Relaxed point defects in SnGeO4 (P21/c)

Each is one defect in a periodic cell, named by the atoms that it adds and removes. Nearby atoms may have rearranged, and its site needn't be the most stable one. Unless it was free, the lattice is the bulk crystal's, which may come from another functional.

Sn in place of one O atom (Ge16O63Sn17, charge +2), loosely relaxed in r2SCAN:
96
Lattice="10.9105 0 0.068 -4.2005 0 10.0982 3.355 -9.2391 5.0831" pbc="T T T"
O 1.647 -0.975 0.589
O 7.144 -0.964 0.911
Ge 1.682 -4.602 2.535
Ge 7.17 -4.578 2.561
Sn 4.427 -2.379 2.603
Sn 9.814 -2.336 2.582
Ge 7.128 -0.011 2.598
O 3.249 -5.386 3.203
O 8.709 -5.367 3.235
O 6.044 -5.941 3.347
O 3.403 -0.801 3.258
O 8.683 -0.79 3.254
O 6.066 -1.382 3.423
O 11.498 -5.945 3.46
O 0.486 -1.382 3.463
O 7.195 -3.659 4.232
O 1.744 -3.639 4.196
O 4.543 -7.684 4.449
O 9.988 -7.664 4.45
O 4.564 -3.148 4.459
O 9.999 -3.078 4.462
Ge 6.144 -6.762 4.959
Ge 11.533 -6.895 5.13
Sn 3.341 -4.629 5.083
Sn 8.849 -4.563 5.089
Ge 0.634 -2.318 5.103
Ge 6.102 -2.323 5.103
Sn 3.437 -0.002 5.093
Sn 8.791 -0.01 5.134
O 2.167 -6.13 5.742
O 7.674 -6.069 5.73
O 2.229 -1.548 5.708
O 7.655 -1.549 5.763
O -0.439 -0.917 5.906
O 5.003 -5.617 5.954
O 10.44 -5.541 5.985
O 5.016 -0.961 5.963
Sn 6.318 -8.932 6.591
O 0.698 -3.248 6.738
O 11.461 -7.807 6.83
O 6.141 -3.293 6.77
O 3.082 -8.52 6.945
O 8.907 -8.48 6.944
O 3.483 -3.887 6.963
O 8.928 -3.843 6.988
Sn 2.179 -6.864 7.63
Sn 7.979 -6.762 7.599
Ge 5.042 -4.657 7.622
Ge -0.396 -4.55 7.562
Sn 2.357 -2.32 7.578
Sn 7.745 -2.307 7.629
Ge -0.418 -0.005 7.581
Ge 4.415 -8.992 8.121
O 1.161 -0.807 8.219
O 6.579 -5.479 8.292
O 1.149 -5.308 8.269
O 6.589 -0.77 8.279
O -1.475 -1.416 8.353
O 3.951 -6.075 8.456
O 3.942 -1.346 8.475
O 9.491 -5.909 8.55
O 10.531 -8.281 9.344
O 5.078 -3.708 9.274
O -0.327 -3.608 9.256
O 7.898 -3.176 9.448
O 2.453 -7.754 9.465
O 7.898 -7.671 9.457
O 2.422 -3.06 9.477
O 4.984 -8.309 9.693
Ge -1.479 -2.375 10.026
Sn 1.436 -0.046 10.04
Sn 1.24 -4.586 10.144
Ge 4.017 -2.34 10.116
Ge 9.441 -6.925 10.208
Sn 6.711 -4.631 10.163
Ge 3.919 -6.858 10.261
O 0.092 -6.133 10.789
O 5.574 -1.581 10.79
O 0.002 -1.358 10.847
O 5.503 -6.08 10.852
O 8.339 -5.572 11.037
O 2.859 -5.524 10.985
O -1.397 -3.244 11.747
O 4.036 -3.274 11.789
O 9.475 -7.876 11.856
O 1.361 -8.459 12.012
O 6.844 -8.439 12.032
O 3.951 -7.773 11.956
O 1.407 -3.804 11.986
O 6.86 -3.795 12.019
Ge 8.39 -9.232 12.705
Sn 0.18 -6.944 12.65
Sn 5.683 -6.897 12.682
O 2.996 -8.34 14.376
O 8.416 -8.269 14.376
Sn 10.015 -9.226 15.22

Sn in place of one O atom (Ge16O63Sn17, charge +4), loosely relaxed in r2SCAN:
96
Lattice="10.9105 0 0.068 -4.2005 0 10.0982 3.355 -9.2391 5.0831" pbc="T T T"
O 7.121 -0.956 0.899
O 1.663 -0.942 0.852
Ge 1.692 -4.584 2.539
Sn 4.447 -2.293 2.54
Sn 9.818 -2.359 2.583
Ge 7.185 -0.002 2.56
O 3.25 -5.361 3.208
O 8.741 -5.413 3.19
O 3.25 -0.773 3.204
O 8.72 -0.79 3.314
O 6.117 -5.974 3.415
O 11.528 -5.994 3.44
O 0.503 -1.243 3.447
O 6.098 -1.385 3.457
O 7.238 -3.765 4.21
O 1.765 -3.641 4.19
O 4.557 -7.709 4.374
O 4.524 -3.079 4.428
O 10.044 -3.138 4.441
O 10.017 -7.734 4.459
Ge 6.15 -2.543 5.022
Ge 6.116 -6.935 5.078
Ge 11.554 -6.928 5.124
Sn 8.892 -4.683 5.074
Sn 3.372 -4.613 5.084
Ge 0.687 -2.405 5.083
O 2.21 -6.15 5.689
O 7.674 -6.162 5.742
O 7.763 -1.783 5.703
O 2.265 -1.554 5.719
O 4.998 -5.587 5.937
O -0.385 -0.989 5.917
O 5.203 -0.82 5.93
O 10.493 -5.598 5.977
O 0.718 -3.3 6.731
O 6.165 -7.863 6.755
O 11.628 -7.889 6.815
O 6.113 -3.29 6.763
O 8.978 -3.879 6.936
O 8.959 -8.473 6.995
O 3.504 -8.449 6.952
O 3.467 -3.877 6.971
Ge 5.13 -9.197 7.534
Sn 2.32 -6.861 7.545
Sn 7.789 -6.92 7.613
Ge -0.386 -4.62 7.561
Ge 5.046 -4.631 7.608
Sn 2.298 -2.318 7.605
Ge -0.452 -0.019 7.58
Sn 7.786 -2.463 7.656
Ge 4.911 -0.034 7.757
O 6.658 -0.724 8.128
O 1.137 -0.776 8.236
O 1.139 -5.424 8.289
O 6.593 -5.401 8.3
O -1.555 -1.348 8.398
O 3.925 -6.016 8.496
O 9.379 -5.907 8.459
O 3.951 -1.407 8.461
O -0.369 -3.64 9.221
O 5.036 -8.307 9.312
O 10.504 -8.181 9.306
O 5.066 -3.681 9.287
Sn 2.573 -9.004 9.458
O 7.881 -7.653 9.517
O 2.435 -3.071 9.476
O 7.89 -3.069 9.539
Sn 6.755 -9.232 10.145
Ge 9.383 -6.68 10.12
Sn 1.243 -4.546 10.121
Ge -1.436 -2.3 10.104
Sn -4.143 -0.01 10.06
Sn 1.273 0 10.121
Ge 4.097 -6.79 10.185
Sn 6.693 -4.561 10.168
Ge 3.991 -2.314 10.155
O 0.07 -6.068 10.765
O 5.624 -6.131 10.843
O 0.115 -1.523 10.769
O 5.576 -1.536 10.792
O 2.861 -5.605 10.947
Sn 10.553 -9.187 10.997
O 8.329 -5.488 11.024
O 1.334 -8.422 11.825
O 4.016 -7.859 11.79
O 4.037 -3.294 11.792
O -1.388 -3.24 11.779
O 9.484 -7.753 11.875
O 6.831 -8.488 12.03
O 1.403 -3.855 12.016
O 6.863 -3.789 12.037
Ge 2.976 -4.649 12.634
Sn 5.684 -6.955 12.704
Sn 0.299 -6.771 12.656
O 2.981 -8.296 14.316
O 8.455 -8.323 14.406

Sn in place of one O atom (Ge16O63Sn17, charge +6), loosely relaxed in r2SCAN:
96
Lattice="10.9105 0 0.068 -4.2005 0 10.0982 3.355 -9.2391 5.0831" pbc="T T T"
O 1.634 -0.9 0.818
O 7.145 -0.92 0.898
Sn 4.458 -2.26 2.536
Sn 9.813 -2.452 2.567
O 8.729 -5.402 3.186
O 3.285 -5.335 3.171
O 3.257 -0.712 3.221
O 8.814 -0.722 3.327
O 6.087 -5.964 3.443
O 11.543 -6.006 3.417
O 0.62 -1.434 3.36
O 6.145 -1.364 3.438
O 7.228 -3.757 4.235
O 1.783 -3.708 4.2
Sn -0.491 -0.016 4.234
O 4.524 -7.705 4.406
O 4.532 -3.021 4.434
O 10.001 -7.711 4.465
O 10.038 -3.149 4.456
Sn 3.437 -4.602 5.048
Ge 6.169 -2.499 5.022
Ge 6.106 -6.939 5.078
Ge 11.545 -6.915 5.091
Sn 8.876 -4.705 5.087
Ge 0.726 -2.529 5.096
Sn 3.424 -0.034 5.1
O 2.238 -6.149 5.577
O 7.786 -1.766 5.689
O 2.281 -1.602 5.712
O 7.655 -6.175 5.752
O -0.341 -1.006 5.919
O 5.232 -0.814 5.916
O 4.989 -5.594 5.971
O 10.503 -5.588 5.977
O 11.661 -7.853 6.807
O 6.116 -7.841 6.781
O 0.711 -3.313 6.761
O 6.115 -3.25 6.766
O 8.957 -3.885 6.941
O 8.963 -8.456 6.987
O 3.433 -3.936 6.991
O 3.4 -8.5 7.147
Sn 2.315 -6.715 7.427
Ge 5.164 -9.224 7.472
Ge 10.552 -9.195 7.633
Sn 7.78 -6.927 7.617
Ge 5.077 -4.562 7.585
Ge 10.489 -4.623 7.643
Sn 7.804 -2.426 7.643
Sn 2.294 -2.317 7.621
Ge -0.453 0 7.585
Ge 4.925 -0.059 7.741
O 6.666 -0.711 8.134
O 1.145 -0.748 8.224
O 1.106 -5.419 8.308
O 6.551 -5.422 8.293
O 3.97 -1.439 8.449
O -1.538 -1.335 8.385
O 9.35 -5.906 8.466
O 3.804 -6.084 8.597
O -0.39 -3.635 9.229
O 10.52 -8.154 9.27
O 5.036 -3.722 9.304
O 4.764 -8.366 9.372
O 7.842 -7.66 9.524
O 2.412 -3.054 9.495
O 7.882 -3.037 9.531
Ge 9.383 -6.685 10.12
Sn 6.727 -4.56 10.138
Sn 1.211 -4.522 10.143
Ge -1.435 -2.297 10.094
Sn 6.713 -0.014 10.128
Ge 3.977 -2.31 10.159
Ge 4.087 -6.672 10.295
O 0.081 -6.082 10.756
O 5.676 -6.147 10.837
O 5.573 -1.562 10.808
O 0.091 -1.486 10.775
Sn 10.623 -9.163 10.951
O 2.824 -5.572 10.997
O 8.354 -5.48 11.007
O 1.379 -8.392 11.786
O 3.996 -7.818 11.795
O 3.994 -3.279 11.807
O -1.41 -3.188 11.791
O 9.502 -7.771 11.852
O 6.822 -8.51 12.041
O 1.379 -3.839 12.037
O 6.862 -3.845 12.024
Ge -2.487 -4.595 12.618
Sn 5.698 -6.946 12.714
Sn 0.293 -6.782 12.657
Ge 2.939 -4.63 12.678
O 2.966 -8.291 14.321
O 8.426 -8.341 14.397
Sn 4.63 -9.228 15.198

Sn in place of one O atom (Ge16O63Sn17, charge +3, atomic moments summing to 0.8 μB), loosely relaxed in r2SCAN:
96
Lattice="10.9105 0 0.068 -4.2005 0 10.0982 3.355 -9.2391 5.0831" pbc="T T T"
O 1.644 -0.979 0.666
O 7.149 -0.971 0.939
Ge 1.676 -4.612 2.537
Sn 4.402 -2.385 2.612
Sn 9.804 -2.351 2.586
Ge 7.122 -0.008 2.607
O 3.247 -5.384 3.206
O 8.693 -5.382 3.242
O 3.288 -0.81 3.229
O 6.034 -5.933 3.319
O 8.683 -0.796 3.25
O 6.018 -1.353 3.437
O 11.495 -5.948 3.466
O 0.491 -1.395 3.451
O 7.186 -3.661 4.228
O 1.737 -3.638 4.196
O 4.56 -7.688 4.436
O 9.991 -7.665 4.448
O 4.547 -3.136 4.467
O 9.994 -3.084 4.47
Ge 6.107 -6.71 4.936
Ge 11.54 -6.899 5.133
Sn 3.326 -4.622 5.087
Sn 8.838 -4.575 5.091
Ge 0.633 -2.329 5.109
Ge 6.097 -2.329 5.106
Sn 3.462 -0.013 5.082
Sn 8.796 -0.017 5.13
O 2.162 -6.125 5.749
O 7.637 -6.084 5.741
O 2.223 -1.535 5.708
O 7.655 -1.555 5.759
O -0.444 -0.932 5.908
O 4.986 -5.611 5.952
O 10.421 -5.562 5.997
O 5.017 -0.971 5.976
Sn 6.405 -8.944 6.51
O 0.701 -3.254 6.738
O 11.491 -7.83 6.83
O 6.14 -3.3 6.769
O 3.232 -8.451 6.922
O 8.867 -8.474 6.928
O 3.48 -3.88 6.965
O 8.918 -3.862 6.996
Sn 2.197 -6.864 7.634
Sn 7.979 -6.736 7.616
Ge -0.391 -4.555 7.564
Ge 5.037 -4.647 7.628
Sn 2.359 -2.314 7.574
Sn 7.743 -2.312 7.625
Ge -0.429 -0.01 7.577
Ge 4.436 -9.024 8.148
O 1.141 -0.804 8.216
O 6.569 -5.479 8.302
O 1.151 -5.317 8.277
O 6.588 -0.774 8.276
O -1.5 -1.393 8.383
O 3.947 -6.052 8.464
O 3.925 -1.322 8.492
O 9.5 -5.908 8.561
O -0.33 -3.604 9.249
O 10.543 -8.276 9.342
O 5.081 -3.693 9.274
O 2.523 -7.823 9.426
O 7.918 -7.685 9.446
O 7.883 -3.161 9.456
O 2.415 -3.04 9.478
O 5.063 -8.261 9.627
Ge -1.488 -2.391 10.035
Sn 1.488 -0.069 10.024
Sn 1.234 -4.572 10.145
Ge 4.022 -2.338 10.118
Ge 9.446 -6.923 10.213
Ge 3.924 -6.846 10.25
Sn 6.704 -4.626 10.17
O 0.096 -6.133 10.786
O 5.572 -1.563 10.805
O 0.013 -1.364 10.842
O 5.493 -6.07 10.857
O 8.332 -5.577 11.037
O 2.847 -5.53 10.976
O -1.398 -3.258 11.742
O 4.039 -3.284 11.783
O 9.473 -7.882 11.853
O 3.959 -7.79 11.943
O 1.366 -8.452 12.003
O 6.844 -8.439 12.022
O 1.409 -3.783 11.982
O 6.857 -3.798 12.025
Sn 0.167 -6.945 12.64
Ge 2.965 -4.576 12.648
Ge 8.386 -9.225 12.713
Sn 5.687 -6.898 12.675
O 2.971 -8.341 14.449
O 8.431 -8.265 14.382
Sn 10.033 -9.237 15.215

Sn in place of one O atom (Ge16O63Sn17, charge +5, atomic moments summing to 0.8 μB), loosely relaxed in r2SCAN:
96
Lattice="10.9105 0 0.068 -4.2005 0 10.0982 3.355 -9.2391 5.0831" pbc="T T T"
O 1.65 -0.918 0.83
O 7.136 -0.934 0.893
Ge 1.701 -4.586 2.53
Sn 4.455 -2.276 2.537
Sn 9.808 -2.401 2.58
O 8.733 -5.409 3.187
O 3.267 -5.343 3.189
O 3.257 -0.741 3.208
O 8.763 -0.757 3.32
O 6.101 -5.972 3.43
O 11.536 -6.001 3.426
O 6.125 -1.378 3.441
O 0.555 -1.337 3.411
O 7.227 -3.763 4.229
O 1.766 -3.674 4.196
O 4.535 -7.704 4.395
O 4.524 -3.043 4.433
O 10.003 -7.719 4.461
O 10.037 -3.147 4.45
Ge 6.154 -2.512 5.027
Ge 6.108 -6.937 5.081
Ge 11.547 -6.923 5.103
Sn 8.881 -4.694 5.082
Sn 3.4 -4.597 5.063
Ge 0.7 -2.465 5.093
Sn 3.403 -0.01 5.077
O 2.224 -6.147 5.622
O 7.664 -6.171 5.746
O 7.777 -1.779 5.7
O 2.275 -1.581 5.715
O -0.356 -1.001 5.918
O 5.224 -0.818 5.913
O 4.989 -5.588 5.955
O 10.499 -5.594 5.979
O 11.651 -7.871 6.808
O 6.139 -7.85 6.772
O 0.711 -3.304 6.752
O 6.104 -3.265 6.77
O 8.962 -3.888 6.941
O 3.45 -8.476 7.046
O 8.965 -8.463 6.992
O 3.443 -3.916 6.985
Ge 5.147 -9.215 7.499
Sn 2.323 -6.779 7.473
Ge 10.551 -9.222 7.637
Sn 7.787 -6.922 7.615
Ge -0.405 -4.622 7.57
Ge 5.058 -4.602 7.602
Sn 2.296 -2.319 7.616
Ge -0.454 -0.013 7.585
Sn 7.791 -2.448 7.65
Ge 4.928 -0.049 7.739
O 6.667 -0.717 8.134
O 1.146 -0.757 8.227
O 1.125 -5.425 8.3
O 6.576 -5.408 8.297
O 3.969 -1.429 8.448
O -1.543 -1.35 8.388
O 3.882 -6.047 8.538
O 9.365 -5.908 8.464
O -0.383 -3.641 9.228
O 4.895 -8.354 9.336
O 10.507 -8.165 9.285
O 5.049 -3.708 9.303
Sn 2.735 -9.123 9.383
O 7.853 -7.655 9.522
O 2.42 -3.062 9.488
O 7.884 -3.05 9.537
Ge 9.381 -6.688 10.123
Sn 1.222 -4.534 10.134
Ge -1.435 -2.296 10.099
Sn -4.176 -0.008 10.068
Ge 4.103 -6.714 10.244
Sn 6.715 -4.558 10.155
Ge 3.983 -2.313 10.156
O 0.077 -6.081 10.762
O 5.664 -6.14 10.843
O 5.574 -1.552 10.799
O 0.107 -1.507 10.77
Sn 10.61 -9.172 10.968
O 2.844 -5.586 10.967
O 8.345 -5.482 11.017
O 1.363 -8.406 11.817
O 4.008 -7.842 11.782
O 4.009 -3.284 11.803
O -1.403 -3.207 11.788
O 9.495 -7.77 11.859
O 6.828 -8.504 12.033
O 1.386 -3.853 12.028
O 6.858 -3.814 12.034
Sn 5.694 -6.951 12.708
Sn 0.291 -6.777 12.66
Ge 2.955 -4.638 12.661
O 2.972 -8.295 14.321
O 8.438 -8.334 14.398
Sn 4.628 -9.233 15.201
